Relaxed structures from a DFT study of Ru on Ta's site in Ta (Im-3m)

They can include metastable forms and reference structures, such as a clean host or a free molecule. Learned potentials proposed many of the starting structures, and made any amorphous part.

A periodic cell (RuTa215), relaxed in r2SCAN:
216
Lattice="-9.9163 9.9163 9.9163 9.9163 -9.9163 9.9163 9.9163 9.9163 -9.9163" pbc="T T T"
Ta 8.301 8.301 -8.301
Ta 6.622 6.622 -6.622
Ta 9.916 6.625 -6.625
Ta 6.625 9.916 -6.625
Ta 4.958 4.958 -4.958
Ta 8.264 4.962 -4.962
Ta 11.569 4.962 -4.962
Ta 4.962 8.264 -4.962
Ta 8.265 8.265 -4.965
Ta 4.962 11.569 -4.962
Ta 3.294 3.294 -3.294
Ta 6.608 3.305 -3.305
Ta 9.916 3.308 -3.308
Ta 13.225 3.305 -3.305
Ta 3.305 6.608 -3.305
Ta 6.611 6.611 -3.309
Ta 9.916 6.614 -3.309
Ta 3.308 9.916 -3.308
Ta 6.614 9.916 -3.309
Ta 3.305 13.225 -3.305
Ta 4.951 1.651 -1.651
Ta 8.267 1.654 -1.654
Ta 11.566 1.654 -1.654
Ta 14.882 1.651 -1.651
Ta 1.651 4.951 -1.651
Ta 4.954 4.954 -1.652
Ta 8.262 4.958 -1.654
Ta 11.571 4.958 -1.654
Ta 1.654 8.267 -1.654
Ta 4.958 8.262 -1.654
Ta 1.654 11.566 -1.654
Ta 4.958 11.571 -1.654
Ta 1.651 14.882 -1.651
Ta 1.616 1.616 -1.616
Ta 8.262 8.262 -1.65
Ru 0 0 0
Ta 3.332 0 0
Ta 6.616 0 0
Ta 9.916 0 0
Ta 13.216 0 0
Ta 16.5 0 0
Ta 0 3.332 0
Ta 3.292 3.292 0
Ta 6.607 3.302 0
Ta 9.916 3.308 0
Ta 13.225 3.302 0
Ta 0 6.616 0
Ta 3.302 6.607 0
Ta 6.608 6.608 0
Ta 9.916 6.608 0
Ta 0 9.916 0
Ta 3.308 9.916 0
Ta 6.608 9.916 0
Ta 0 13.216 0
Ta 3.302 13.225 0
Ta 0 16.5 0
Ta 1.616 -1.616 1.616
Ta -1.616 1.616 1.616
Ta 1.616 1.616 1.616
Ta 8.262 8.262 1.65
Ta 4.951 -1.651 1.651
Ta 8.267 -1.654 1.654
Ta 11.566 -1.654 1.654
Ta 14.882 -1.651 1.651
Ta 4.951 1.651 1.651
Ta 8.267 1.654 1.654
Ta 11.566 1.654 1.654
Ta 14.882 1.651 1.651
Ta -1.651 4.951 1.651
Ta 1.651 4.951 1.651
Ta 4.954 4.954 1.652
Ta 8.262 4.958 1.654
Ta 11.571 4.958 1.654
Ta -1.654 8.267 1.654
Ta 1.654 8.267 1.654
Ta 4.958 8.262 1.654
Ta -1.654 11.566 1.654
Ta 1.654 11.566 1.654
Ta 4.958 11.571 1.654
Ta -1.651 14.882 1.651
Ta 1.651 14.882 1.651
Ta 3.294 -3.294 3.294
Ta 6.608 -3.305 3.305
Ta 9.916 -3.308 3.308
Ta 13.225 -3.305 3.305
Ta 0 0 3.332
Ta 3.292 0 3.292
Ta 6.607 0 3.302
Ta 9.916 0 3.308
Ta 13.225 0 3.302
Ta -3.294 3.294 3.294
Ta 0 3.292 3.292
Ta 3.294 3.294 3.294
Ta 6.608 3.305 3.305
Ta 9.916 3.308 3.308
Ta 13.225 3.305 3.305
Ta -3.305 6.608 3.305
Ta 0 6.607 3.302
Ta 3.305 6.608 3.305
Ta 6.611 6.611 3.309
Ta 9.916 6.614 3.309
Ta -3.308 9.916 3.308
Ta 0 9.916 3.308
Ta 3.308 9.916 3.308
Ta 6.614 9.916 3.309
Ta -3.305 13.225 3.305
Ta 0 13.225 3.302
Ta 3.305 13.225 3.305
Ta 4.958 -4.958 4.958
Ta 8.264 -4.962 4.962
Ta 11.569 -4.962 4.962
Ta 1.651 -1.651 4.951
Ta 4.954 -1.652 4.954
Ta 8.262 -1.654 4.958
Ta 11.571 -1.654 4.958
Ta -1.651 1.651 4.951
Ta 1.651 1.651 4.951
Ta 4.954 1.652 4.954
Ta 8.262 1.654 4.958
Ta 11.571 1.654 4.958
Ta -4.958 4.958 4.958
Ta -1.652 4.954 4.954
Ta 1.652 4.954 4.954
Ta 4.958 4.958 4.958
Ta 8.264 4.962 4.962
Ta 11.569 4.962 4.962
Ta -4.962 8.264 4.962
Ta -1.654 8.262 4.958
Ta 1.654 8.262 4.958
Ta 4.962 8.264 4.962
Ta 8.265 8.265 4.965
Ta -4.962 11.569 4.962
Ta -1.654 11.571 4.958
Ta 1.654 11.571 4.958
Ta 4.962 11.569 4.962
Ta 6.622 -6.622 6.622
Ta 9.916 -6.625 6.625
Ta 3.305 -3.305 6.608
Ta 6.611 -3.309 6.611
Ta 9.916 -3.309 6.614
Ta 0 0 6.616
Ta 3.302 0 6.607
Ta 6.608 0 6.608
Ta 9.916 0 6.608
Ta -3.305 3.305 6.608
Ta 0 3.302 6.607
Ta 3.305 3.305 6.608
Ta 6.611 3.309 6.611
Ta 9.916 3.309 6.614
Ta -6.622 6.622 6.622
Ta -3.309 6.611 6.611
Ta 0 6.608 6.608
Ta 3.309 6.611 6.611
Ta 6.622 6.622 6.622
Ta 9.916 6.625 6.625
Ta -6.625 9.916 6.625
Ta -3.309 9.916 6.614
Ta 0 9.916 6.608
Ta 3.309 9.916 6.614
Ta 6.625 9.916 6.625
Ta 8.301 -8.301 8.301
Ta 4.962 -4.962 8.264
Ta 8.265 -4.965 8.265
Ta 1.654 -1.654 8.267
Ta 4.958 -1.654 8.262
Ta 8.262 -1.65 8.262
Ta 8.262 1.65 8.262
Ta -1.654 1.654 8.267
Ta 1.654 1.654 8.267
Ta 4.958 1.654 8.262
Ta -4.962 4.962 8.264
Ta -1.654 4.958 8.262
Ta 1.654 4.958 8.262
Ta 4.962 4.962 8.264
Ta 8.265 4.965 8.265
Ta -8.301 8.301 8.301
Ta -4.965 8.265 8.265
Ta -1.65 8.262 8.262
Ta 1.65 8.262 8.262
Ta 4.965 8.265 8.265
Ta 8.301 8.301 8.301
Ta 6.625 -6.625 9.916
Ta 3.308 -3.308 9.916
Ta 6.614 -3.309 9.916
Ta 0 0 9.916
Ta 3.308 0 9.916
Ta 6.608 0 9.916
Ta -3.308 3.308 9.916
Ta 0 3.308 9.916
Ta 3.308 3.308 9.916
Ta 6.614 3.309 9.916
Ta -6.625 6.625 9.916
Ta -3.309 6.614 9.916
Ta 0 6.608 9.916
Ta 3.309 6.614 9.916
Ta 6.625 6.625 9.916
Ta 4.962 -4.962 11.569
Ta 1.654 -1.654 11.566
Ta 4.958 -1.654 11.571
Ta -1.654 1.654 11.566
Ta 1.654 1.654 11.566
Ta 4.958 1.654 11.571
Ta -4.962 4.962 11.569
Ta -1.654 4.958 11.571
Ta 1.654 4.958 11.571
Ta 4.962 4.962 11.569
Ta 3.305 -3.305 13.225
Ta 0 0 13.216
Ta 3.302 0 13.225
Ta -3.305 3.305 13.225
Ta 0 3.302 13.225
Ta 3.305 3.305 13.225
Ta 1.651 -1.651 14.882
Ta -1.651 1.651 14.882
Ta 1.651 1.651 14.882
Ta 0 0 16.5
